Relaxed surfaces of La2Sn3Pb5 (Cmmm)

Miller indices refer to the conventional cell with roughly a = 4.8 Å, b = 24.5 Å, c = 4.8 Å. A slab's termination, or an adsorbate's site, needn't be the most stable one. Unless it was free, the lattice is the bulk crystal's, which may come from another functional.

A (010) slab (2 La, 5 Pb and 3 Sn atoms), relaxed in r2SCAN:
10
Lattice="4.7494 0 0 0 4.7915 0 0 0 25.9756" pbc="T T F"
Pb 2.375 0 7.723
Pb 0 2.396 7.731
Sn 2.375 2.396 10.021
La 0 0 10.642
Sn 2.375 0 12.988
Pb 0 2.396 12.988
La 0 0 15.334
Sn 2.375 2.396 15.955
Pb 0 2.396 18.244
Pb 2.375 0 18.253

A (010) slab with O added as an adsorbate (4 La, 1 O, 10 Pb and 6 Sn atoms), relaxed in r2SCAN with the first 12 atoms held:
21
Lattice="4.7494 4.7915 0 -4.7494 4.7915 0 0 0 25.9756" pbc="T T F"
Pb 0 2.396 6.481
Pb -2.375 4.792 6.473
Pb 2.375 4.792 6.473
Pb 0 7.187 6.481
Sn -2.375 2.396 8.771
Sn 2.375 2.396 8.771
La 0 0 9.392
La 0 4.792 9.392
Pb 0 2.396 11.738
Sn -2.375 4.792 11.738
Sn 2.375 4.792 11.738
Pb 0 7.187 11.738
La 0 4.792 14.096
La 0 0 14.18
Sn -2.375 2.396 14.777
Sn 2.375 2.396 14.777
O 0 0 16.468
Pb -2.296 4.792 16.984
Pb 2.296 4.792 16.984
Pb 0 2.353 17.066
Pb 0 7.23 17.066

A (010) slab with O added as an adsorbate (4 La, 1 O, 10 Pb and 6 Sn atoms), relaxed in r2SCAN with the first 12 atoms held:
21
Lattice="4.7494 4.7915 0 -4.7494 4.7915 0 0 0 25.9756" pbc="T T F"
Pb 0 2.396 6.481
Pb -2.375 4.792 6.473
Pb 2.375 4.792 6.473
Pb 0 7.187 6.481
Sn -2.375 2.396 8.771
Sn 2.375 2.396 8.771
La 0 0 9.392
La 0 4.792 9.392
Pb 0 2.396 11.738
Sn -2.375 4.792 11.738
Sn 2.375 4.792 11.738
Pb 0 7.187 11.738
La -0.024 4.797 14.078
La 0.021 0.062 14.206
Sn 2.391 2.415 14.196
Sn -2.373 2.445 14.852
O 3.522 3.705 15.728
Pb 0.211 2.625 16.876
Pb -2.404 4.703 17.12
Pb -0.057 6.998 17.085
Pb 2.755 5.17 17.34
